Relaxed structures from a DFT study of interstitial Hf near the interface of monoclinic HfO2(001) on amorphous SiO2

They can include metastable forms and reference structures, such as a clean host or a free molecule. Learned potentials proposed many of the starting structures, and made any amorphous part.

A periodic cell (Hf51O178Si39, charge +2), relaxed in r2SCAN:
268
Lattice="11.4649 0 0 0.1224 11.5557 0 0 0 26.6217" pbc="T T T"
O 0.432 4.113 0.025
O 10.438 1.838 0.104
O 1.219 6.681 0.135
O 7.898 8.849 0.091
O 6.167 4.1 0.281
O 9.642 5.355 0.503
O 0.632 9.285 0.496
O 7.441 0.245 0.608
O 5.415 7.105 0.555
O 2.789 2.65 0.659
Hf 3.541 6.656 0.775
Hf 10 9.047 1.001
Hf 5.708 11.466 1.014
O 1.586 0.42 1.058
Hf 0.748 2.345 1.157
Hf 7.789 4.462 1.22
Hf 9.135 0.772 1.397
Hf 4.714 3.286 1.442
Hf 2.48 10.012 1.445
Hf 0.12 5.604 1.592
Hf 6.809 7.899 1.631
O 8.372 2.68 1.821
O 3.766 5.025 1.935
O 5.935 9.685 1.894
O 10.653 7.38 1.987
O 5.511 1.48 2.364
O 7.745 6.154 2.41
O 10.188 10.698 2.402
O 0.908 3.81 2.543
O 3.295 8.365 2.501
O 3.963 11.011 2.648
O 10.974 1.646 2.688
O 8.606 8.672 2.692
O 6.351 4.013 2.825
O 1.664 6.287 2.806
O 10.312 5.119 3.213
O 1.311 9.842 3.163
O 8.137 0.536 3.265
O 3.603 2.895 3.29
O 5.849 7.535 3.426
Hf 7.185 2.309 3.73
Hf 2.632 4.666 3.745
Hf 9.496 6.983 3.71
Hf 4.837 9.325 3.729
Hf 0.288 11.518 3.752
Hf 3.958 1.068 4.058
Hf 1.777 7.959 4.095
Hf 8.635 10.282 4.119
Hf 10.89 3.361 4.166
Hf 6.317 5.68 4.192
O 1.93 0.792 4.324
O 8.902 3.006 4.507
O 4.344 5.353 4.55
O 11.232 7.597 4.527
O 6.643 9.999 4.454
O 5.872 1.318 5.023
O 1.327 3.636 5.103
O 8.227 5.938 5.089
O 3.644 8.251 5.12
O 10.538 10.56 5.057
O 11.156 1.464 5.335
O 4.359 10.728 5.297
O 6.639 3.772 5.387
O 2.068 6.106 5.394
O 8.962 8.398 5.362
O 1.357 9.023 5.85
O 3.596 2.013 5.92
O 10.517 4.395 5.929
O 8.268 11.299 5.917
O 5.965 6.617 6.038
Hf 1.59 1.746 6.308
Hf 6.261 10.965 6.306
Hf 8.498 4.063 6.369
Hf 3.936 6.355 6.401
Hf 10.861 8.616 6.357
Hf 9.886 0.426 6.75
Hf 5.326 2.755 6.739
Hf 3.102 9.658 6.737
Hf 0.788 5.069 6.808
Hf 7.705 7.358 6.803
O 2.128 11.446 7.009
O 8.98 2.249 7.139
O 6.723 9.137 7.096
O 4.387 4.539 7.155
O 11.337 6.865 7.221
O 10.876 10.275 7.635
O 6.213 1.046 7.651
O 1.66 3.341 7.706
O 8.583 5.656 7.752
O 4.006 7.967 7.75
O 0.1 1.288 7.946
O 4.771 10.527 7.908
O 7.021 3.628 7.998
O 2.452 5.911 8.035
O 9.358 8.19 8.027
O 8.821 0.085 8.523
O 4.289 2.438 8.543
O 1.988 9.29 8.472
O 11.158 4.707 8.603
O 6.671 7.039 8.673
Hf 7.907 1.884 8.931
Hf 1.087 11.113 8.884
Hf 3.334 4.213 9.002
Hf 5.667 8.814 8.95
Hf 10.23 6.517 9.086
Hf 4.699 0.6 9.299
Hf 0.159 2.897 9.39
Hf 9.379 9.824 9.377
Hf 7.1 5.214 9.457
Hf 2.494 7.561 9.468
O 2.702 0.259 9.652
O 7.389 9.538 9.727
O 9.637 2.441 9.868
O 5.098 4.893 9.872
O 0.532 7.092 9.919
O 11.264 10.135 10.197
O 6.59 0.849 10.255
O 2.028 3.183 10.303
O 8.975 5.374 10.383
O 4.438 7.742 10.382
O 0.46 0.997 10.545
O 7.334 3.3 10.544
O 5.133 10.243 10.505
O 2.837 5.614 10.644
O 9.69 7.927 10.719
O 4.314 1.622 11.071
O 2.116 8.841 11.092
O 8.972 10.956 11.139
O 11.255 3.873 11.256
Hf 2.309 1.219 11.543
O 6.721 6.119 11.518
Hf 9.215 3.627 11.608
Hf 7.058 10.472 11.615
Hf 4.71 5.922 11.656
Hf 0.114 8.249 11.718
Hf 6.126 2.201 11.813
Hf 10.758 11.541 11.844
Hf 3.861 9.47 11.906
Hf 1.556 4.6 12.051
O 3.016 11.14 12.334
Hf 8.4 7.042 12.418
O 7.517 8.772 12.379
O 5.006 3.865 12.498
O 1.464 6.885 12.58
O 11.011 9.832 12.702
O 9.642 1.667 12.787
O 7.216 0.672 12.877
O 2.542 2.897 12.854
O 4.012 7.707 12.996
O 0.709 0.676 13.145
O 7.61 3.075 13.057
O 9.344 4.954 13.089
O 5.446 10.519 13.09
O 10.476 7.083 13.176
O 3.282 5.397 13.291
O 4.783 1.605 13.609
Si 3.996 3.111 13.564
Si 2.715 6.895 13.607
Si 8.257 1.706 13.653
O 0.466 4.785 13.658
Si 10.581 5.594 13.945
Si 5.03 0.056 14.257
O 1.607 9.855 14.271
O 8.05 6.945 14.381
Si 0.84 11.32 14.478
O 10.777 11.055 15.015
O 3.886 3.52 15.077
O 2.3 7.433 15.076
O 3.915 11.073 15.101
O 8.222 1.669 15.272
O 6.152 0.243 15.388
O 10.396 5.404 15.539
Si 1.601 8.827 15.544
O 8.937 9.139 15.536
O 1.511 0.44 15.74
Si 8.213 7.689 15.792
O 11.509 8.674 15.932
Si 10.332 9.808 15.973
Si 6.907 1.385 16.234
Si 2.895 11.153 16.339
O 6.023 2.745 16.416
Si 4.637 3.598 16.496
O 6.766 7.857 16.468
O 2.429 9.626 16.703
O 4.823 5.176 16.777
O 9.039 6.932 16.992
Si 10.255 5.878 17.076
O 10.218 10.392 17.458
O 3.422 0.347 17.605
O 3.582 2.998 17.551
O 0.149 6.602 17.569
O 7.219 0.785 17.7
O 4.556 7.72 17.67
Si 6.065 8.322 17.832
Si 4.194 6.153 17.915
O 6.317 9.907 17.905
O 2.611 5.98 18.049
O 10.022 4.697 18.205
Si 3.119 1.728 18.412
O 1.543 1.766 18.738
Si 1.22 6.37 18.746
Si 7.055 11.092 18.72
Si 10.081 10.608 19.036
O 4.908 5.662 19.285
O 6.579 7.705 19.267
O 10.777 0.381 19.439
O 8.492 10.701 19.376
O 1.384 7.708 19.625
O 4.035 1.77 19.738
Si 10.726 4.399 19.665
O 0.682 5.176 19.697
O 10.769 9.371 19.835
Si 0.395 1.497 19.853
O 5.994 11.418 19.893
O 11.004 2.851 20.006
Si 6.07 6.415 20.101
O 7.325 5.437 20.337
Si 0.736 8.921 20.44
O 1.815 10.142 20.421
Si 4.844 0.78 20.713
O 9.807 4.937 20.895
O 1.188 1.021 21.216
Si 8.336 5 21.512
Si 2.196 11.245 21.55
O 3.803 11.526 21.537
O 5.385 6.73 21.564
O 5.835 1.613 21.688
O 0.518 8.512 22.006
O 7.86 3.523 22.072
O 5.33 4.102 22.052
Si 6.389 2.936 22.397
Si 5.019 5.578 22.636
O 8.238 6.129 22.703
O 1.734 10.616 23.004
O 3.52 5.493 23.195
Si 0.745 9.349 23.359
O 6.343 2.517 24.005
O 5.948 5.784 23.951
Si 7.349 6.558 23.992
O 10.821 9.898 23.956
O 7.061 8.137 24.222
O 9.941 0.763 24.316
O 1.556 4.375 24.288
O 4.256 0.63 24.399
O 10.672 3.219 24.467
Si 3.116 4.651 24.516
O 1.294 8.378 24.539
O 8.303 10.357 24.463
O 3.776 3.104 24.612
Si 5.035 2.059 24.779
O 10.78 5.73 24.751
Si 4.444 10.362 24.798
Si 9.806 10.794 24.795
Si 0.158 4.4 25.033
Si 10.854 1.778 25.125
O 0.993 1.49 25.28
O 8.14 6.068 25.325
Si 7.33 9.354 25.25
O 5.975 10.239 25.588
O 3.49 5.439 25.846
Si 9.678 6.305 25.776
Hf 2.788 1.148 26.011
O 10.124 7.819 26.008
Si 1.335 8.174 26.128
O 5.03 1.754 26.405
O 9.965 10.778 26.421
O 3.831 10.94 26.541
O 2.89 8.524 26.585

A periodic cell (Hf51O178Si39, charge +3, net moment 1 μB), relaxed in r2SCAN:
268
Lattice="11.4649 0 0 0.1224 11.5557 0 0 0 26.6217" pbc="T T T"
O 0.482 4.073 0.062
O 7.832 8.806 0.063
O 10.349 1.861 0.164
O 1.269 6.722 0.161
O 6.175 4.122 0.274
O 9.644 5.32 0.468
O 0.591 9.297 0.506
O 7.362 0.178 0.636
O 5.36 7.106 0.582
O 2.782 2.456 0.663
Hf 3.484 6.696 0.855
Hf 9.971 9.015 1.006
Hf 5.641 11.5 1.083
Hf 0.691 2.224 1.241
Hf 7.801 4.453 1.228
Hf 9.063 0.743 1.443
Hf 4.749 3.308 1.485
O 1.255 0.313 1.648
Hf 0.121 5.566 1.606
Hf 6.773 7.886 1.645
Hf 2.355 10.032 1.567
O 8.283 2.648 1.83
O 3.733 4.989 1.908
O 5.879 9.677 1.866
O 10.644 7.349 1.972
O 5.494 1.472 2.389
O 7.722 6.133 2.405
O 10.128 10.672 2.401
O 3.256 8.338 2.515
O 0.906 3.745 2.559
O 3.93 11.017 2.601
O 10.805 1.7 2.735
O 8.583 8.641 2.676
O 6.308 4 2.825
O 1.666 6.24 2.803
O 10.299 5.093 3.185
O 1.26 9.739 3.238
O 8.089 0.521 3.285
O 3.596 2.879 3.286
O 5.829 7.527 3.434
Hf 9.486 6.963 3.713
Hf 4.824 9.311 3.74
Hf 0.315 11.551 3.68
Hf 7.174 2.307 3.763
Hf 2.614 4.627 3.772
Hf 3.938 1.063 4.1
Hf 1.767 7.896 4.15
Hf 8.647 10.259 4.13
Hf 10.872 3.348 4.196
Hf 6.303 5.668 4.216
O 1.93 0.768 4.375
O 6.628 9.986 4.44
O 8.879 3.016 4.517
O 4.327 5.344 4.542
O 11.219 7.541 4.54
O 5.859 1.311 5.038
O 10.551 10.557 5.028
O 1.318 3.627 5.122
O 8.222 5.93 5.088
O 3.65 8.237 5.132
O 11.156 1.464 5.327
O 8.952 8.39 5.348
O 4.345 10.722 5.283
O 6.623 3.773 5.392
O 2.064 6.083 5.407
O 3.585 2.02 5.926
O 10.502 4.398 5.943
O 1.356 8.967 5.886
O 8.266 11.276 5.916
O 5.958 6.601 6.043
Hf 1.572 1.73 6.334
Hf 6.258 10.951 6.309
Hf 8.487 4.056 6.391
Hf 3.93 6.342 6.421
Hf 10.85 8.609 6.362
Hf 9.891 0.41 6.739
Hf 5.323 2.745 6.762
Hf 0.774 5.06 6.836
Hf 7.701 7.35 6.816
Hf 3.095 9.643 6.757
O 2.13 11.433 7.022
O 8.973 2.235 7.131
O 6.715 9.124 7.091
O 4.385 4.53 7.163
O 11.33 6.86 7.235
O 10.879 10.263 7.63
O 6.21 1.028 7.656
O 1.651 3.331 7.723
O 8.577 5.648 7.762
O 4.003 7.951 7.76
O 0.094 1.276 7.945
O 4.768 10.514 7.905
O 7.016 3.614 8.002
O 2.447 5.899 8.044
O 9.349 8.186 8.019
O 8.826 0.076 8.516
O 4.284 2.427 8.549
O 1.994 9.285 8.489
O 11.15 4.701 8.616
O 6.668 7.032 8.675
Hf 7.912 1.868 8.937
Hf 1.087 11.105 8.896
Hf 3.332 4.205 9.018
Hf 5.664 8.806 8.961
Hf 10.227 6.516 9.098
Hf 4.698 0.588 9.31
Hf 0.158 2.888 9.405
Hf 9.377 9.818 9.383
Hf 7.096 5.207 9.473
Hf 2.495 7.552 9.486
O 2.701 0.252 9.66
O 7.385 9.537 9.724
O 9.636 2.434 9.87
O 5.096 4.883 9.88
O 0.532 7.083 9.93
O 11.264 10.129 10.2
O 6.592 0.844 10.26
O 2.03 3.178 10.314
O 8.975 5.376 10.395
O 4.441 7.737 10.389
O 0.461 0.992 10.547
O 7.337 3.294 10.548
O 5.132 10.239 10.511
O 2.839 5.611 10.654
O 9.689 7.931 10.711
O 4.315 1.618 11.075
O 2.12 8.836 11.103
O 8.972 10.953 11.137
O 11.256 3.864 11.262
O 6.72 6.11 11.515
Hf 2.31 1.213 11.553
Hf 9.217 3.622 11.617
Hf 7.059 10.47 11.62
Hf 4.71 5.915 11.67
Hf 0.117 8.247 11.724
Hf 6.127 2.198 11.819
Hf 10.757 11.538 11.85
Hf 3.867 9.466 11.919
Hf 1.559 4.593 12.06
O 3.024 11.137 12.342
Hf 8.4 7.035 12.413
O 7.516 8.764 12.372
O 5.007 3.863 12.51
O 1.466 6.886 12.596
O 11.013 9.83 12.708
O 9.644 1.664 12.789
O 7.22 0.669 12.884
O 2.544 2.891 12.862
O 4.02 7.695 12.999
O 0.713 0.675 13.145
O 7.612 3.072 13.06
O 9.346 4.947 13.099
O 5.453 10.516 13.101
O 10.474 7.079 13.16
O 3.281 5.39 13.303
O 4.787 1.603 13.613
Si 3.996 3.106 13.575
Si 2.721 6.891 13.618
Si 8.261 1.705 13.658
O 0.466 4.777 13.659
Si 10.588 5.597 13.94
Si 5.039 0.057 14.267
O 1.621 9.861 14.275
O 8.048 6.939 14.373
Si 0.849 11.324 14.481
O 10.789 11.052 15.021
O 3.877 3.502 15.092
O 2.321 7.439 15.087
O 3.929 11.068 15.114
O 8.232 1.677 15.278
O 6.157 0.261 15.401
O 10.429 5.444 15.537
Si 1.616 8.832 15.547
O 8.953 9.124 15.536
O 1.522 0.453 15.738
Si 8.208 7.684 15.784
O 11.522 8.664 15.923
Si 10.347 9.797 15.968
Si 6.915 1.406 16.238
Si 2.901 11.162 16.343
O 6.036 2.771 16.42
O 6.756 7.886 16.442
Si 4.644 3.614 16.499
O 2.425 9.639 16.714
O 4.814 5.199 16.758
O 8.996 6.902 16.995
Si 10.245 5.887 17.074
O 10.237 10.375 17.459
O 3.425 0.361 17.611
O 3.612 3.02 17.584
O 0.093 6.655 17.626
O 4.545 7.757 17.633
O 7.226 0.813 17.711
Si 6.053 8.357 17.798
Si 4.173 6.192 17.872
O 6.316 9.94 17.884
O 2.587 6.038 17.992
O 10.05 4.659 18.162
Si 3.133 1.741 18.42
Si 1.212 6.38 18.744
Si 7.07 11.105 18.709
O 1.558 1.784 18.756
Si 10.094 10.601 19.03
O 6.555 7.747 19.243
O 4.864 5.71 19.261
O 10.803 0.367 19.442
O 8.504 10.706 19.367
Si 10.755 4.381 19.619
O 0.725 5.13 19.652
O 1.381 7.675 19.691
O 4.037 1.759 19.761
O 10.776 9.368 19.845
Si 0.405 1.495 19.855
O 6.017 11.415 19.904
O 11.003 2.84 20.022
Si 6.053 6.444 20.051
O 7.312 5.459 20.25
O 1.831 10.121 20.446
Si 0.732 8.913 20.46
Si 4.862 0.769 20.715
O 9.829 4.984 20.817
O 1.204 1.013 21.226
Si 8.349 5.028 21.399
O 5.395 6.729 21.542
Si 2.214 11.239 21.548
O 3.827 11.513 21.564
O 5.847 1.597 21.714
O 7.893 3.532 21.93
O 5.337 4.085 22.009
O 0.504 8.553 22.041
Si 6.443 2.952 22.313
Si 5.037 5.564 22.592
O 8.236 6.134 22.609
O 1.786 10.633 23.043
O 3.536 5.481 23.178
Si 0.734 9.393 23.386
O 5.974 5.736 23.909
Si 7.376 6.519 23.923
O 6.513 2.611 23.957
O 10.811 9.962 23.968
O 7.042 8.091 24.175
O 4.489 0.696 24.275
O 9.839 0.782 24.371
O 1.654 4.189 24.368
O 10.738 3.181 24.494
Si 3.174 4.699 24.533
O 8.237 10.341 24.472
O 3.905 3.106 24.615
O 1.299 8.427 24.562
Si 5.274 2.131 24.793
O 10.896 5.707 24.779
Si 9.742 10.792 24.815
Si 4.456 10.67 24.898
Si 0.224 4.352 25.083
Si 10.767 1.758 25.206
O 8.208 6.018 25.217
Si 7.29 9.284 25.223
O 0.901 1.357 25.456
O 5.859 10.13 25.523
Hf 2.826 1.504 25.645
Si 9.718 6.274 25.742
O 3.504 5.471 25.86
O 10.101 7.802 25.99
Si 1.359 8.221 26.152
O 3.642 11.19 26.308
O 5.147 1.771 26.372
O 9.901 10.762 26.434
O 2.902 8.627 26.603

A periodic cell (Hf51O178Si39, charge +4), relaxed in r2SCAN:
268
Lattice="11.4649 0 0 0.1224 11.5557 0 0 0 26.6217" pbc="T T T"
O 2.975 8.607 0.004
O 10.457 1.855 0.112
O 0.417 4.17 0.071
O 6.066 4.008 0.215
O 1.241 6.747 0.2
O 0.654 9.304 0.381
O 7.374 0.372 0.482
O 2.74 2.664 0.632
O 9.598 5.314 0.643
O 5.438 6.93 0.735
O 1.73 0.345 0.84
Hf 3.543 6.679 0.89
Hf 5.752 11.501 1.089
Hf 0.734 2.394 1.159
Hf 7.675 4.486 1.188
Hf 10.221 9.131 1.162
Hf 9.079 0.817 1.389
Hf 4.661 3.279 1.468
Hf 6.865 8.003 1.473
Hf 2.45 9.98 1.554
Hf 0.134 5.619 1.656
O 8.34 2.722 1.798
O 3.677 4.964 1.905
O 10.762 7.421 2.042
O 5.986 9.751 1.968
O 5.483 1.484 2.367
O 7.749 6.198 2.366
O 10.18 10.777 2.444
O 3.286 8.344 2.54
O 0.898 3.806 2.561
O 8.622 8.725 2.611
O 3.933 11.005 2.571
O 11.006 1.629 2.671
O 6.307 4.042 2.791
O 1.695 6.271 2.835
O 1.218 9.818 3.105
O 8.041 0.531 3.192
O 3.579 2.874 3.302
O 10.35 5.162 3.273
O 5.912 7.592 3.366
Hf 7.17 2.351 3.745
Hf 9.465 7.002 3.714
Hf 2.632 4.65 3.79
Hf 4.867 9.298 3.755
Hf 0.256 11.55 3.825
Hf 3.947 1.058 4.104
Hf 8.601 10.305 4.147
Hf 10.884 3.384 4.207
Hf 6.319 5.747 4.159
Hf 1.763 7.912 4.17
O 1.928 0.752 4.317
O 8.904 2.987 4.498
O 4.343 5.394 4.512
O 6.641 9.991 4.494
O 11.215 7.589 4.558
O 5.867 1.337 5.017
O 1.329 3.639 5.124
O 8.228 5.951 5.07
O 3.648 8.255 5.139
O 10.507 10.566 5.084
O 11.158 1.473 5.345
O 8.942 8.418 5.333
O 4.359 10.738 5.281
O 6.641 3.788 5.365
O 2.068 6.121 5.411
O 1.344 9.055 5.84
O 3.588 2.015 5.919
O 10.511 4.391 5.949
O 8.252 11.352 5.896
O 5.964 6.654 6.002
Hf 6.253 10.975 6.338
Hf 1.584 1.754 6.352
Hf 8.484 4.071 6.388
Hf 3.948 6.364 6.421
Hf 10.843 8.623 6.38
Hf 9.872 0.435 6.794
Hf 5.333 2.766 6.755
Hf 7.698 7.369 6.822
Hf 3.099 9.663 6.766
Hf 0.782 5.077 6.855
O 2.132 11.454 7.018
O 4.393 4.545 7.144
O 6.737 9.157 7.112
O 8.979 2.263 7.15
O 11.349 6.879 7.238
O 6.211 1.052 7.657
O 1.659 3.337 7.723
O 8.581 5.659 7.748
O 10.874 10.278 7.651
O 4.009 7.966 7.758
O 4.765 10.528 7.908
O 0.096 1.287 7.956
O 7.011 3.631 7.995
O 2.457 5.904 8.043
O 9.354 8.193 8.015
O 8.802 0.082 8.525
O 4.286 2.44 8.537
O 1.985 9.287 8.474
O 11.16 4.711 8.616
O 6.66 7.035 8.659
Hf 1.088 11.113 8.909
Hf 7.903 1.891 8.955
Hf 3.34 4.214 9.025
Hf 5.667 8.818 8.973
Hf 10.232 6.525 9.109
Hf 4.696 0.606 9.322
Hf 0.158 2.896 9.423
Hf 9.383 9.817 9.406
Hf 7.099 5.22 9.485
Hf 2.499 7.557 9.497
O 2.703 0.259 9.661
O 7.393 9.523 9.743
O 9.637 2.436 9.878
O 5.102 4.884 9.883
O 0.539 7.081 9.935
O 11.274 10.138 10.21
O 6.593 0.853 10.265
O 2.037 3.188 10.315
O 8.984 5.375 10.389
O 4.45 7.743 10.39
O 5.136 10.246 10.512
O 0.465 1 10.56
O 7.336 3.304 10.553
O 2.85 5.619 10.657
O 9.7 7.938 10.707
O 4.316 1.631 11.076
O 2.127 8.836 11.101
O 8.98 10.959 11.141
O 11.26 3.867 11.267
O 6.729 6.115 11.515
Hf 2.313 1.214 11.568
Hf 9.221 3.622 11.63
Hf 7.069 10.468 11.632
Hf 4.717 5.91 11.684
Hf 0.126 8.244 11.738
Hf 6.131 2.197 11.836
Hf 3.879 9.462 11.925
Hf 10.765 11.54 11.868
Hf 1.568 4.594 12.07
O 3.032 11.133 12.336
Hf 8.405 7.035 12.443
O 7.539 8.771 12.393
O 5.015 3.859 12.527
O 1.478 6.881 12.602
O 11.008 9.824 12.712
O 9.653 1.666 12.799
O 7.228 0.668 12.889
O 2.551 2.889 12.869
O 4.03 7.681 12.997
O 7.62 3.069 13.068
O 9.357 4.944 13.107
O 5.465 10.511 13.091
O 0.726 0.655 13.158
O 10.482 7.074 13.167
O 3.289 5.377 13.308
O 4.791 1.591 13.616
Si 4.001 3.099 13.593
Si 2.732 6.879 13.627
Si 8.269 1.701 13.671
O 0.474 4.773 13.662
Si 10.598 5.592 13.955
Si 5.051 0.042 14.268
O 1.629 9.826 14.276
O 8.059 6.916 14.392
Si 0.868 11.297 14.493
O 10.81 11.025 15.033
O 3.879 3.476 15.114
O 2.337 7.41 15.098
O 3.943 11.021 15.095
O 8.238 1.663 15.287
O 6.168 0.238 15.402
O 8.97 9.096 15.538
O 10.45 5.436 15.55
Si 1.627 8.801 15.555
O 1.554 0.419 15.743
Si 8.228 7.659 15.807
O 11.536 8.628 15.932
Si 10.363 9.767 15.974
Si 6.925 1.377 16.252
Si 2.932 11.12 16.338
O 6.039 2.735 16.437
Si 4.647 3.575 16.526
O 6.776 7.862 16.457
O 2.446 9.604 16.716
O 4.815 5.158 16.788
O 9.028 6.883 17.014
Si 10.273 5.859 17.097
O 10.251 10.34 17.464
O 3.487 0.312 17.593
O 3.624 2.968 17.616
O 7.242 0.769 17.717
O 0.134 6.605 17.658
O 4.576 7.709 17.687
Si 6.082 8.316 17.825
Si 4.211 6.143 17.929
O 6.308 9.904 17.918
O 2.628 5.992 18.085
O 10.063 4.618 18.168
Si 3.15 1.668 18.421
O 1.573 1.656 18.739
Si 7.086 11.067 18.722
Si 1.228 6.308 18.799
Si 10.099 10.521 19.039
O 6.635 7.693 19.245
O 4.953 5.649 19.288
O 8.514 10.646 19.373
O 10.83 0.254 19.494
Si 10.771 4.279 19.613
O 0.733 5.038 19.67
O 4.01 1.668 19.791
O 1.362 7.574 19.794
O 10.761 9.261 19.829
Si 0.434 1.391 19.855
O 6.064 11.401 19.937
O 11.03 2.733 19.977
Si 6.128 6.41 20.078
O 7.379 5.435 20.349
Si 0.698 8.84 20.499
O 1.814 10.032 20.489
Si 4.855 0.693 20.737
O 9.846 4.793 20.848
O 1.241 0.934 21.238
Si 8.375 4.813 21.442
O 5.445 6.743 21.545
Si 2.234 11.156 21.566
O 3.856 11.376 21.583
O 5.737 1.537 21.804
O 7.825 3.319 21.868
O 5.311 4.103 22.003
O 0.415 8.561 22.092
Si 6.345 2.91 22.334
Si 5.01 5.589 22.578
O 8.341 5.721 22.802
O 3.495 5.583 23.119
O 1.87 10.551 23.094
Si 0.767 9.351 23.432
O 5.915 5.755 23.925
O 7.439 7.925 23.91
O 6.342 2.686 24.005
Si 7.413 6.312 23.964
O 5.806 9.997 24.042
O 4.264 0.917 24.152
O 10.927 9.944 24.172
O 1.458 4.644 24.327
O 9.924 0.806 24.381
O 8.318 10.356 24.351
O 10.598 3.382 24.545
Si 3.039 4.886 24.499
O 1.385 8.321 24.534
Si 4.779 10.993 24.614
O 3.718 3.331 24.653
Si 7.199 9.267 24.74
Si 5.031 2.408 24.831
Si 9.771 10.823 24.849
O 10.701 5.97 25.019
Si 10.82 1.896 25.118
Si 0.077 4.583 25.114
O 0.982 1.651 25.208
O 8.008 5.86 25.432
O 3.458 5.695 25.796
Hf 2.733 1.212 25.955
Si 9.461 6.329 26
Si 1.472 8.18 26.121
O 4.196 10.917 26.107
O 4.926 1.772 26.343
O 6.91 9.113 26.297
O 9.372 7.884 26.411
O 9.816 10.767 26.487
